Relaxed structures from a DFT study of amorphous Ni50Zr50

They can include metastable forms and reference structures, such as a clean host or a free molecule. Learned potentials proposed many of the starting structures, and made any amorphous part.

A host's cell (Ni50Zr50), relaxed in r2SCAN with forces of up to 0.15 eV/Å left:
100
Lattice="11.7085 0.0018 0.0449 0.0018 11.8229 -0.0866 0.0446 -0.086 11.9598" pbc="T T T"
Zr 1.546 2.505 0.043
Ni 4.153 3.25 0.254
Zr 2.597 5.424 0.411
Ni 1.536 9.811 0.44
Ni 10.783 2.58 0.615
Zr 11.31 11.663 0.67
Ni 8.692 9.587 0.756
Zr 8.557 1.194 1.226
Ni 11.427 6.7 1.387
Ni 7.282 5.412 1.555
Zr 6.43 8.163 1.551
Zr 4.841 1.309 1.749
Ni 4.194 7.134 1.752
Ni 2.151 0.416 1.92
Ni 0.597 4.318 2.039
Ni 11.104 9.253 2.032
Zr 9.518 4.258 2.116
Zr 9.201 7.493 2.325
Zr 1.723 8.01 2.286
Zr 3.9 10.183 2.262
Ni 6.78 10.684 2.314
Ni 2.762 2.907 2.378
Ni 6.921 2.867 2.405
Zr 4.905 4.62 2.425
Zr 11.675 1.908 3.038
Ni 2.625 5.676 3.003
Zr 9.356 10.941 3.079
Zr 0.69 10.761 3.643
Ni 6.548 6.564 3.656
Ni 9.052 2.102 3.801
Zr 11.549 6.164 3.975
Zr 6.866 0.783 4.147
Ni 4.914 2.687 4.287
Ni 5.252 10.61 4.28
Zr 4.257 7.655 4.35
Ni 10.381 8.575 4.361
Zr 3.299 0.726 4.547
Zr 7.383 4.066 4.513
Ni 8.887 6.147 4.522
Zr 7.489 8.928 4.625
Zr 2.078 3.813 4.652
Ni 2.804 9.871 4.736
Ni 4.605 5.03 5.014
Ni 10.584 0.794 5.233
Ni 2.175 6.391 5.234
Ni 0.938 1.736 5.584
Zr 10.469 3.718 5.561
Zr 0.909 8.506 5.897
Zr 10.018 10.351 6.203
Ni 7.341 11.053 6.151
Ni 5.462 0.835 6.341
Zr 6.463 6.494 6.353
Ni 3.413 2.558 6.517
Ni 0.377 5.357 6.501
Zr 4.629 10.101 6.635
Zr 8.466 1.669 6.705
Zr 9.705 7.053 6.749
Zr 1.271 11.459 6.799
Ni 8.166 4.658 6.936
Zr 5.781 3.306 7.088
Ni 3.186 7.974 7.054
Ni 7.274 8.841 7.186
Zr 3.407 5.427 7.254
Ni 10.807 1.531 7.749
Zr 1.174 3.074 7.858
Ni 11.321 9.054 8.303
Ni 9.124 11.443 8.274
Zr 3.716 0.755 8.386
Zr 0.862 6.67 8.576
Zr 6.647 11.478 8.644
Zr 9.995 4.46 8.703
Ni 5.6 5.354 8.709
Ni 7.77 6.597 8.767
Zr 5.293 8.008 8.803
Zr 2.26 9.465 9.043
Ni 6.378 2.12 9.167
Zr 8.706 9.028 9.248
Ni 7.537 4.199 9.485
Ni 10.264 7.006 9.484
Ni 1.536 1.008 9.573
Zr 11.347 11.273 9.557
Zr 3.973 3.479 9.775
Ni 3.432 6.366 9.825
Ni 1.649 4.6 9.898
Ni 4.694 10.351 9.877
Zr 9.013 1.633 9.956
Ni 11.419 2.61 10.09
Ni 5.119 1.036 10.892
Ni 6.735 8.401 10.918
Ni 9.134 11.047 10.88
Zr 5.637 5.886 11.233
Ni 1.515 7.328 11.166
Zr 8.578 6.332 11.306
Ni 9.206 3.711 11.361
Zr 2.974 11.585 11.353
Zr 11.391 5.019 11.469
Zr 11.023 8.569 11.475
Zr 3.872 8.412 11.608
Zr 6.745 3.135 11.743
Zr 6.535 10.871 11.785

A host's cell (Ni50Zr50), relaxed in r2SCAN with forces of up to 0.14 eV/Å left:
100
Lattice="11.9849 -0.23 0.2369 -0.2287 11.6437 0.0938 0.2363 0.0913 11.8712" pbc="T T T"
Zr 11.536 8.419 0.339
Zr 2.016 6.543 0.374
Zr 4.623 8.603 0.431
Zr 9.14 3.345 0.672
Ni 11.578 5.442 0.737
Ni 7.371 6.93 0.821
Ni 1.84 9.122 0.902
Zr 5.441 2.879 0.973
Zr 5.614 11.467 0.986
Ni 8.401 0.483 1.107
Zr 1.239 3.654 1.688
Zr 0.523 11.394 1.746
Ni 3.293 0.914 1.792
Ni 7.269 4.863 1.934
Ni 3.614 5.219 1.939
Zr 7.723 9.123 1.973
Zr 9.638 6.503 2.095
Ni 10 10.528 2.226
Ni 7.335 2.267 2.543
Zr 10.653 1.594 2.645
Ni 10.832 4.24 2.723
Ni 3.534 3.001 2.849
Ni 2.798 7.484 2.756
Zr 3.282 10.144 2.796
Ni 0.626 5.978 2.861
Zr 5.388 7.198 3.059
Zr 0.424 8.504 3.247
Ni 5.742 9.919 3.514
Zr 8.102 -0.018 3.67
Zr 5.146 1.006 3.662
Ni 9.842 8.617 3.661
Zr 5.657 4.247 3.816
Ni 7.925 6.735 3.899
Zr 8.718 3.979 4.002
Zr 1.888 1.451 4.255
Zr 2.694 5.052 4.415
Ni 1.347 10.496 4.468
Zr 10.846 11.008 4.975
Ni 9.741 1.785 5.118
Zr 11.725 3.584 5.193
Zr 10.402 6.408 5.199
Ni 4.072 2.591 5.313
Ni 0.907 6.763 5.259
Ni 6.253 8.198 5.297
Ni 4.718 6.36 5.377
Zr 2.989 8.521 5.394
Ni 3.475 11.293 5.429
Zr 7.004 2.082 5.783
Zr 8.765 8.867 5.924
Ni 11.644 8.656 6.228
Zr 5.921 10.47 6.279
Zr 7.422 5.921 6.422
Ni 8.395 11.44 6.353
Ni 12.054 1.24 6.521
Ni 9.579 4.179 6.583
Ni 2.631 6.012 6.835
Zr 4.742 4.388 6.945
Zr 1.347 10.87 7.03
Zr 1.839 3.238 7.145
Zr 4.36 1.183 7.546
Ni 1.557 8.133 7.624
Ni 10.638 10.797 7.568
Zr 9.633 1.597 7.725
Zr 4.747 7.682 7.715
Ni 7.176 8.348 7.749
Ni 3.639 10.054 7.66
Ni 7.155 3.383 7.825
Zr 11.892 5.777 7.936
Ni 9.436 6.89 7.915
Ni 6.958 0.798 8.098
Ni 11.438 3.231 8.268
Zr 8.37 10.394 8.841
Ni 6.19 5.684 8.902
Zr 11.204 8.756 8.996
Zr 0.417 0.983 9.074
Zr 8.953 4.386 9.091
Ni 3.017 2.823 9.266
Zr 2.914 5.56 9.313
Ni 2.973 0.023 9.369
Zr 5.35 10.434 9.668
Zr 5.517 3.44 9.773
Zr 2.416 9.047 9.923
Ni 0.624 6.899 10.061
Ni 4.616 7.415 10.194
Zr 7.319 7.709 10.175
Ni 10.283 2.149 10.287
Ni 5 1.111 10.527
Zr 7.756 1.465 10.469
Zr 0.37 4.034 10.489
Zr 10.019 6.313 10.891
Ni 0.832 10.942 11.028
Ni 7.61 4.74 11.194
Ni 7.479 10.381 11.347
Zr 2.582 1.633 11.461
Ni 3.334 4.128 11.526
Zr 10.108 11.207 11.483
Ni 9.308 8.648 11.624
Ni 3.441 10.896 11.792
Zr 5.455 5.768 11.911
Ni 11.967 1.516 12.033

A host's cell (Ni50Zr50), relaxed in r2SCAN with forces of up to 0.17 eV/Å left:
100
Lattice="12.0361 0.1053 0.2269 0.1052 11.8228 0.0695 0.2284 0.0702 11.6296" pbc="T T T"
Zr 5.234 3.61 0.197
Ni 2.634 4.44 0.299
Ni 2.971 8.097 0.591
Zr 10.186 11.105 0.668
Zr 0.099 1.647 0.847
Ni 9.744 6.562 0.98
Ni 4.681 5.979 1.129
Ni 9.411 1.952 1.25
Zr 12.014 4.959 1.316
Zr 11.805 8.209 1.283
Ni 6.92 10.635 1.349
Ni 0.475 10.873 1.331
Ni 9.613 4.279 1.736
Zr 7.285 5.87 1.673
Ni 4.506 10.193 1.749
Zr 8.38 8.679 1.81
Ni 7.118 2.816 1.873
Ni 2.595 0.308 2.014
Zr 5.084 0.933 2.099
Zr 2.422 3.013 2.406
Zr 2.491 6.235 2.446
Zr 2.123 9.371 2.609
Zr 8.11 0.358 2.945
Ni 10.629 0.609 2.916
Zr 5.184 8.004 3.09
Ni 11.321 2.956 3.389
Zr 5.249 4.277 3.351
Ni 0.366 7.554 3.507
Ni 0.448 4.927 3.585
Ni 6.334 10.232 3.649
Zr 10.146 6.401 3.734
Zr 0.908 0.36 3.794
Zr 8.509 3.665 3.946
Zr 10.822 9.955 3.863
Ni 7.344 6.184 4.175
Ni 6.624 1.974 4.448
Ni 2.946 4.79 4.535
Zr 3.879 10.657 4.576
Ni 3.155 7.686 4.722
Zr 3.801 1.926 4.903
Ni 1.061 9.342 5.045
Zr 7.937 8.574 5.137
Zr 1.005 3.039 5.282
Zr 10.062 1.376 5.365
Zr 0.91 6.319 5.641
Ni 6.346 4.217 5.743
Ni 10.657 4.163 5.703
Ni 10.653 8.168 5.713
Zr 5.369 6.53 5.782
Zr 6.796 11.496 5.822
Ni 5.351 9.132 6.112
Ni 9.402 10.557 6.062
Ni 2.03 11.729 6.169
Zr 8.63 5.653 6.49
Ni 8.275 2.853 6.604
Zr 2.623 9.159 7.042
Ni 4.356 11.643 7.042
Zr 3.474 4.485 7.084
Zr 11.777 10.865 7.079
Zr 5.77 2.127 7.158
Ni 11.798 1.718 7.284
Ni 0.636 4.154 7.501
Ni 12.202 8.298 7.586
Ni 7.451 9.742 7.602
Ni 10.914 6.066 7.657
Zr 2.508 1.69 7.808
Ni 4.002 7.101 7.814
Zr 8.972 0.408 8.083
Zr 9.724 8.552 8.138
Zr 10.179 3.467 8.38
Zr 6.4 4.498 8.632
Zr 1.527 6.544 8.581
Zr 6.674 7.513 8.615
Zr 4.956 9.948 8.849
Ni 2.429 11.083 8.791
Ni 6.647 11.846 8.761
Ni 8.664 5.881 9.055
Ni 7.579 2.355 9.214
Ni 3.885 3.585 9.528
Zr 12.15 0.838 9.715
Ni 10.432 10.771 9.726
Ni 3.012 8.575 9.791
Zr 0.549 9.321 9.774
Zr 4.68 1.255 9.982
Zr 1.309 3.766 9.95
Zr 4.058 6.164 10.268
Zr 10.889 6.241 10.29
Zr 7.98 9.992 10.337
Ni 9.794 1.472 10.438
Ni 6.61 5.878 10.779
Ni 8.309 7.464 10.91
Ni 11.045 3.429 11.112
Zr 8.578 4.004 11.14
Ni 1.551 6.655 11.139
Ni 10.231 8.733 11.152
Ni 5.62 11.072 11.232
Zr 7.538 1.025 11.448
Zr 2.886 10.916 11.422
Ni 2.846 2.027 11.479
Zr 5.726 8.398 11.689

A host's cell (Ni50Zr50), relaxed in r2SCAN with forces of up to 0.16 eV/Å left:
100
Lattice="11.7468 0.0613 0.1143 0.0588 12.0973 0.0645 0.1154 0.0655 11.6855" pbc="T T T"
Ni 7.013 7.356 0.223
Zr 3.354 11.031 0.34
Ni 6.963 2.773 0.516
Zr 7.047 10.174 0.648
Ni 1.662 3.569 0.741
Zr 9.58 8.219 0.927
Zr 10.079 11.777 0.856
Zr 9.508 2.917 1.052
Ni 10.154 5.561 1.192
Zr 5.509 0.783 1.317
Zr 4.823 7.027 1.367
Ni 1.116 11.51 1.429
Ni 2.76 1.425 1.646
Ni 2.297 6.002 1.572
Ni 7.937 0.622 1.718
Zr 2.249 8.55 1.889
Zr 4.083 3.85 2.007
Ni 11.725 7.452 1.976
Zr 7.681 5.671 2.074
Ni 4.819 9.657 2.304
Zr 0.37 1.688 2.409
Ni 7.405 8.455 2.528
Zr 0.241 4.783 2.666
Ni 8.954 10.476 2.827
Zr 11.512 10.177 3.11
Zr 6.997 2.784 3.222
Ni 9.758 6.599 3.346
Ni 9.497 3.943 3.431
Zr 3.054 11.471 3.377
Ni 4.468 1.679 3.521
Ni 5.638 5.299 3.684
Zr 6.593 10.983 3.712
Zr 9.543 0.819 3.969
Zr 3.172 6.029 4.091
Ni 3.088 8.649 4.293
Zr 0.356 7.38 4.406
Zr 5.829 7.897 4.356
Ni 0.543 0.282 4.547
Zr 2.412 2.627 4.789
Zr 9.021 8.626 4.79
Ni 4.925 3.57 5.177
Zr 7.893 5.304 5.186
Ni 4.557 10.334 5.243
Ni 1.118 4.914 5.301
Ni 8.448 11.215 5.434
Ni 8.211 2.722 5.488
Ni 10.711 10.583 5.495
Ni 2.875 0.311 5.638
Zr 5.705 1.002 5.612
Zr 10.835 3.314 5.626
Ni 10.354 5.869 5.627
Zr 1.439 9.978 5.871
Ni 5.491 5.854 6.171
Ni 1.823 7.084 6.433
Zr 4.063 8.093 6.824
Ni 11.236 8.172 6.814
Zr 3.339 4.823 6.974
Zr 6.778 10.258 6.966
Zr 0.601 0.742 7.147
Ni 6.671 7.695 7.12
Zr 8.752 0.889 7.242
Ni 1.153 3.224 7.222
Zr 6.506 3.474 7.51
Ni 9.099 4.384 7.49
Zr 9.03 7 7.561
Zr 3.651 11.051 7.619
Zr 11.812 5.703 7.901
Ni 6.3 0.724 8.039
Zr 3.777 1.904 7.95
Zr 10.429 10.205 8.129
Ni 7.012 5.692 8.609
Zr 1.453 8.418 8.701
Ni 5.386 9.287 8.833
Ni 1.183 10.966 8.881
Zr 10.557 2.826 9.039
Ni 2.479 6.119 9.057
Ni 4.424 4.26 9.241
Ni 8 11.059 9.172
Ni 10.547 0.18 9.607
Ni 8.129 3.524 9.631
Zr 4.841 6.969 9.629
Ni 10.551 7.926 9.627
Ni 2.796 0.334 9.682
Zr 1.76 3.748 9.669
Zr 7.739 8.483 9.784
Ni 5.98 2.312 9.858
Ni 3.241 9.816 9.9
Zr 5.513 11.651 10.052
Zr 9.375 5.636 10.388
Zr 8.129 1.037 10.511
Ni 9.595 10.135 10.691
Zr 0.759 1.13 10.993
Zr 3.897 2.337 11.127
Zr 6.273 4.839 11.065
Ni 11.396 4.045 11.217
Zr 0.679 6.382 11.198
Ni 2.847 7.802 11.16
Zr 0.486 9.863 11.165
Ni 3.549 5.283 11.309
Ni 5.117 9.071 11.301
